Relaxed structures from a DFT study of Pt(CH2CHCH2) adsorbed on Pt(111)

They can include metastable forms and reference structures, such as a clean host or a free molecule. Learned potentials proposed many of the starting structures, and made any amorphous part.

A slab (C3H5Pt77), relaxed in rev-vdW-DF2 with the first 38 atoms held:
85
Lattice="12.1874 0 0 -6.0937 10.5546 0 0 0 25" pbc="T T F"
Pt 0 0 6
Pt 4.811 0.555 6
Pt 9.622 1.111 6
Pt 2.245 1.667 6
Pt 7.056 2.222 6
Pt -0.321 2.777 6
Pt 4.49 3.333 6
Pt 9.301 3.889 6
Pt 1.924 4.444 6
Pt 6.735 5 6
Pt -0.641 5.555 6
Pt 4.169 6.111 6
Pt -3.207 6.666 6
Pt 1.604 7.222 6
Pt 6.414 7.777 6
Pt -0.962 8.333 6
Pt 3.849 8.888 6
Pt -3.528 9.444 6
Pt 1.283 9.999 6
Pt 3.207 0.37 8.283
Pt 8.018 0.926 8.283
Pt 0.641 1.481 8.283
Pt 5.452 2.037 8.283
Pt 10.263 2.592 8.283
Pt 2.886 3.148 8.283
Pt 7.697 3.703 8.283
Pt 0.321 4.259 8.283
Pt 5.132 4.814 8.283
Pt -2.245 5.37 8.283
Pt 2.566 5.925 8.283
Pt 7.377 6.481 8.283
Pt 0 7.036 8.283
Pt 4.811 7.592 8.283
Pt -2.566 8.147 8.283
Pt 2.245 8.703 8.283
Pt -5.132 9.258 8.283
Pt -0.321 9.814 8.283
Pt 4.49 10.369 8.283
Pt 1.618 0.174 10.534
Pt 11.232 1.283 10.544
Pt 3.866 1.847 10.536
Pt 8.666 2.392 10.542
Pt 1.298 2.954 10.534
Pt 6.103 3.505 10.538
Pt -1.276 4.058 10.536
Pt 8.339 5.176 10.536
Pt -1.593 6.841 10.541
Pt -4.162 7.951 10.53
Pt -1.909 9.62 10.54
Pt 6.429 0.725 10.552
Pt 3.545 4.639 10.578
Pt 0.972 5.736 10.551
Pt 5.762 6.283 10.577
Pt 3.226 7.385 10.58
Pt 0.658 8.514 10.55
Pt 5.451 9.066 10.556
Pt 2.888 10.169 10.551
Pt 0.067 0.011 12.84
Pt 4.83 0.544 12.841
Pt 9.649 1.111 12.841
Pt 2.277 1.652 12.831
Pt 7.074 2.216 12.839
Pt -0.299 2.76 12.837
Pt 4.515 3.311 12.834
Pt 9.318 3.871 12.832
Pt 1.943 4.394 12.838
Pt 6.762 4.978 12.832
Pt -0.659 5.514 12.839
Pt -3.191 6.649 12.833
Pt 1.561 7.116 12.813
Pt 6.482 7.761 12.828
Pt -0.959 8.317 12.838
Pt 3.979 8.899 12.822
Pt -3.491 9.432 12.836
Pt 1.282 10.011 12.876
Pt 4.193 6.09 13.038
Pt 2.364 8.635 14.816
C 4.261 6.189 15.137
H 4.339 5.128 15.42
H 5.195 6.719 15.372
C 3.082 6.816 15.782
H 2.199 6.173 15.868
C 3.174 7.951 16.636
H 4.15 8.408 16.829
H 2.421 8.093 17.419

A slab (C3H5Pt77), relaxed in rev-vdW-DF2 with the first 38 atoms held:
85
Lattice="12.1874 0 0 -6.0937 10.5546 0 0 0 25" pbc="T T F"
Pt 0 0 6
Pt 4.811 0.555 6
Pt 9.622 1.111 6
Pt 2.245 1.667 6
Pt 7.056 2.222 6
Pt -0.321 2.777 6
Pt 4.49 3.333 6
Pt 9.301 3.889 6
Pt 1.924 4.444 6
Pt 6.735 5 6
Pt -0.641 5.555 6
Pt 4.169 6.111 6
Pt -3.207 6.666 6
Pt 1.604 7.222 6
Pt 6.414 7.777 6
Pt -0.962 8.333 6
Pt 3.849 8.888 6
Pt -3.528 9.444 6
Pt 1.283 9.999 6
Pt 3.207 0.37 8.283
Pt 8.018 0.926 8.283
Pt 0.641 1.481 8.283
Pt 5.452 2.037 8.283
Pt 10.263 2.592 8.283
Pt 2.886 3.148 8.283
Pt 7.697 3.703 8.283
Pt 0.321 4.259 8.283
Pt 5.132 4.814 8.283
Pt -2.245 5.37 8.283
Pt 2.566 5.925 8.283
Pt 7.377 6.481 8.283
Pt 0 7.036 8.283
Pt 4.811 7.592 8.283
Pt -2.566 8.147 8.283
Pt 2.245 8.703 8.283
Pt -5.132 9.258 8.283
Pt -0.321 9.814 8.283
Pt 4.49 10.369 8.283
Pt 11.233 1.285 10.538
Pt 8.655 2.396 10.531
Pt 1.292 2.959 10.542
Pt -1.277 4.063 10.536
Pt 8.346 5.182 10.53
Pt 0.969 5.731 10.535
Pt 5.789 6.295 10.542
Pt -1.593 6.841 10.531
Pt 3.217 7.396 10.539
Pt 0.651 8.51 10.53
Pt 5.464 9.065 10.536
Pt 2.883 10.178 10.534
Pt 1.624 0.181 10.587
Pt 6.386 0.727 10.586
Pt 3.862 1.836 10.572
Pt 6.085 3.514 10.562
Pt 3.529 4.618 10.552
Pt -4.142 7.988 10.577
Pt -1.92 9.631 10.569
Pt 9.623 1.097 12.832
Pt 2.188 1.602 12.814
Pt 7.102 2.198 12.837
Pt -0.334 2.766 12.834
Pt 4.606 3.348 12.835
Pt 9.325 3.876 12.833
Pt 6.793 5.014 12.837
Pt -0.619 5.532 12.835
Pt 4.196 6.118 12.834
Pt -3.177 6.645 12.827
Pt 1.634 7.202 12.833
Pt 6.441 7.771 12.837
Pt -0.914 8.284 12.803
Pt 3.868 8.877 12.831
Pt 1.306 9.973 12.836
Pt 6.066 10.524 12.837
Pt 1.922 4.459 12.868
Pt 4.816 0.51 13.013
Pt -3.483 9.412 13.009
Pt 3.074 2.919 14.829
C -2.976 9.776 15.014
C 4.288 0.148 15.074
H -2.76 8.771 15.402
H -3.893 10.2 15.449
H -0.866 10.194 15.352
C 4.104 1.444 15.791
H 5.067 1.887 16.093
H 3.434 1.315 16.67

A slab (C3H5Pt77), relaxed in rev-vdW-DF2 with the first 38 atoms held:
85
Lattice="12.1874 0 0 -6.0937 10.5546 0 0 0 25" pbc="T T F"
Pt 0 0 6
Pt 4.811 0.555 6
Pt 9.622 1.111 6
Pt 2.245 1.667 6
Pt 7.056 2.222 6
Pt -0.321 2.777 6
Pt 4.49 3.333 6
Pt 9.301 3.889 6
Pt 1.924 4.444 6
Pt 6.735 5 6
Pt -0.641 5.555 6
Pt 4.169 6.111 6
Pt -3.207 6.666 6
Pt 1.604 7.222 6
Pt 6.414 7.777 6
Pt -0.962 8.333 6
Pt 3.849 8.888 6
Pt -3.528 9.444 6
Pt 1.283 9.999 6
Pt 3.207 0.37 8.283
Pt 8.018 0.926 8.283
Pt 0.641 1.481 8.283
Pt 5.452 2.037 8.283
Pt 10.263 2.592 8.283
Pt 2.886 3.148 8.283
Pt 7.697 3.703 8.283
Pt 0.321 4.259 8.283
Pt 5.132 4.814 8.283
Pt -2.245 5.37 8.283
Pt 2.566 5.925 8.283
Pt 7.377 6.481 8.283
Pt 0 7.036 8.283
Pt 4.811 7.592 8.283
Pt -2.566 8.147 8.283
Pt 2.245 8.703 8.283
Pt -5.132 9.258 8.283
Pt -0.321 9.814 8.283
Pt 4.49 10.369 8.283
Pt 6.409 0.725 10.54
Pt 11.228 1.277 10.547
Pt 3.843 1.836 10.546
Pt 8.661 2.392 10.54
Pt 1.281 2.946 10.546
Pt 6.09 3.505 10.539
Pt -1.283 4.057 10.541
Pt 3.528 4.615 10.54
Pt 8.337 5.173 10.544
Pt 0.96 5.727 10.541
Pt -1.606 6.838 10.542
Pt 3.207 7.395 10.544
Pt 0.637 8.505 10.541
Pt -1.932 9.615 10.546
Pt 2.885 10.171 10.542
Pt 1.602 0.171 10.563
Pt 5.777 6.295 10.558
Pt -4.166 7.957 10.556
Pt 5.454 9.068 10.556
Pt 4.816 0.54 12.841
Pt 9.619 1.093 12.836
Pt 7.056 2.198 12.833
Pt -0.325 2.769 12.841
Pt 4.488 3.309 12.841
Pt 9.301 3.865 12.839
Pt 1.917 4.431 12.837
Pt 6.736 4.947 12.842
Pt -0.645 5.537 12.838
Pt 4.143 6.074 12.843
Pt -3.201 6.632 12.839
Pt 1.591 7.204 12.836
Pt 6.379 7.68 12.842
Pt -0.965 8.316 12.837
Pt 3.827 8.867 12.839
Pt 1.28 9.983 12.836
Pt 12.17 0.013 12.878
Pt 2.25 1.671 12.851
Pt -3.499 9.438 12.879
Pt -5.157 9.184 14.898
H -3.469 7.644 16.531
H 4.702 9.217 16.466
C 5.771 9.367 16.627
H 6.233 7.219 16.659
C -4.157 8.481 16.662
C 6.629 8.233 16.752
H -3.726 9.386 17.103
H 6.054 10.327 17.069

A slab (C3H5Pt77), relaxed in rev-vdW-DF2 with the first 38 atoms held:
85
Lattice="12.1874 0 0 -6.0937 10.5546 0 0 0 25" pbc="T T F"
Pt 0 0 6
Pt 4.811 0.555 6
Pt 9.622 1.111 6
Pt 2.245 1.667 6
Pt 7.056 2.222 6
Pt -0.321 2.777 6
Pt 4.49 3.333 6
Pt 9.301 3.889 6
Pt 1.924 4.444 6
Pt 6.735 5 6
Pt -0.641 5.555 6
Pt 4.169 6.111 6
Pt -3.207 6.666 6
Pt 1.604 7.222 6
Pt 6.414 7.777 6
Pt -0.962 8.333 6
Pt 3.849 8.888 6
Pt -3.528 9.444 6
Pt 1.283 9.999 6
Pt 3.207 0.37 8.283
Pt 8.018 0.926 8.283
Pt 0.641 1.481 8.283
Pt 5.452 2.037 8.283
Pt 10.263 2.592 8.283
Pt 2.886 3.148 8.283
Pt 7.697 3.703 8.283
Pt 0.321 4.259 8.283
Pt 5.132 4.814 8.283
Pt -2.245 5.37 8.283
Pt 2.566 5.925 8.283
Pt 7.377 6.481 8.283
Pt 0 7.036 8.283
Pt 4.811 7.592 8.283
Pt -2.566 8.147 8.283
Pt 2.245 8.703 8.283
Pt -5.132 9.258 8.283
Pt -0.321 9.814 8.283
Pt 4.49 10.369 8.283
Pt 1.597 0.192 10.54
Pt 11.22 1.304 10.542
Pt 3.846 1.861 10.539
Pt 8.655 2.413 10.544
Pt 1.278 2.974 10.54
Pt 6.088 3.524 10.54
Pt -1.285 4.084 10.541
Pt 3.524 4.639 10.545
Pt 8.334 5.193 10.541
Pt 0.963 5.754 10.548
Pt 5.767 6.304 10.544
Pt -1.607 6.86 10.543
Pt -4.176 7.971 10.541
Pt 5.442 9.079 10.548
Pt -1.927 9.636 10.544
Pt 6.418 0.737 10.556
Pt 3.205 7.416 10.563
Pt 0.644 8.518 10.556
Pt 2.888 10.186 10.557
Pt -0.008 0.027 12.836
Pt 4.775 0.599 12.843
Pt 9.618 1.158 12.84
Pt 2.232 1.694 12.835
Pt 7.043 2.282 12.843
Pt -0.327 2.804 12.837
Pt 4.479 3.363 12.843
Pt 9.298 3.927 12.838
Pt 1.917 4.463 12.839
Pt 6.733 5.03 12.839
Pt -0.646 5.584 12.835
Pt 4.179 6.119 12.849
Pt -3.215 6.696 12.836
Pt 6.416 7.801 12.84
Pt -0.987 8.361 12.839
Pt -3.541 9.474 12.839
Pt 1.224 10.097 12.842
Pt 1.593 7.216 12.879
Pt 3.875 8.914 12.879
Pt 2.202 8.78 14.899
H 9.509 0.178 16.512
H 0 8.099 16.5
C 1.07 8.253 16.644
C 2.993 9.736 16.651
H 0.913 10.443 16.676
C 1.579 9.581 16.76
H 1.618 7.409 17.075
H 3.667 8.99 17.084

A slab (C3H5Pt77), relaxed in rev-vdW-DF2 with the first 38 atoms held:
85
Lattice="12.1874 0 0 -6.0937 10.5546 0 0 0 25" pbc="T T F"
Pt 0 0 6
Pt 4.811 0.555 6
Pt 9.622 1.111 6
Pt 2.245 1.667 6
Pt 7.056 2.222 6
Pt -0.321 2.777 6
Pt 4.49 3.333 6
Pt 9.301 3.889 6
Pt 1.924 4.444 6
Pt 6.735 5 6
Pt -0.641 5.555 6
Pt 4.169 6.111 6
Pt -3.207 6.666 6
Pt 1.604 7.222 6
Pt 6.414 7.777 6
Pt -0.962 8.333 6
Pt 3.849 8.888 6
Pt -3.528 9.444 6
Pt 1.283 9.999 6
Pt 3.207 0.37 8.283
Pt 8.018 0.926 8.283
Pt 0.641 1.481 8.283
Pt 5.452 2.037 8.283
Pt 10.263 2.592 8.283
Pt 2.886 3.148 8.283
Pt 7.697 3.703 8.283
Pt 0.321 4.259 8.283
Pt 5.132 4.814 8.283
Pt -2.245 5.37 8.283
Pt 2.566 5.925 8.283
Pt 7.377 6.481 8.283
Pt 0 7.036 8.283
Pt 4.811 7.592 8.283
Pt -2.566 8.147 8.283
Pt 2.245 8.703 8.283
Pt -5.132 9.258 8.283
Pt -0.321 9.814 8.283
Pt 4.49 10.369 8.283
Pt 1.611 0.19 10.525
Pt 6.424 0.722 10.536
Pt 11.229 1.306 10.536
Pt 8.347 5.175 10.54
Pt 5.779 6.311 10.518
Pt -1.585 6.825 10.534
Pt 3.202 7.403 10.525
Pt -4.163 7.962 10.538
Pt 0.643 8.485 10.531
Pt 5.445 9.088 10.531
Pt -1.92 9.612 10.53
Pt 2.883 10.183 10.54
Pt 3.867 1.861 10.571
Pt 8.65 2.412 10.554
Pt 1.289 2.978 10.569
Pt 6.068 3.512 10.612
Pt -1.297 4.062 10.564
Pt 3.54 4.609 10.585
Pt 0.989 5.692 10.59
Pt -0.004 0.02 12.835
Pt 4.807 0.487 12.822
Pt 9.643 1.093 12.832
Pt 2.23 1.633 12.799
Pt 7.063 2.039 12.812
Pt -0.331 2.78 12.846
Pt 6.726 5.182 12.757
Pt 4.172 6.167 12.798
Pt -3.176 6.692 12.827
Pt 1.607 7.197 12.838
Pt 6.412 7.865 12.829
Pt -0.956 8.29 12.836
Pt 3.847 8.901 12.841
Pt -3.521 9.449 12.831
Pt 1.289 9.91 12.837
Pt 9.249 3.878 12.91
Pt -0.643 5.53 12.85
Pt 1.969 4.436 13.031
Pt 4.49 3.301 13.052
Pt 6.796 3.675 14.774
C 2.603 4.225 15.034
C 3.822 3.367 15.091
H 3.591 2.31 15.281
H 2.763 5.246 15.405
H 1.723 3.752 15.496
C 5.045 3.827 15.81
H 5.009 4.892 16.098
H 5.29 3.172 16.671
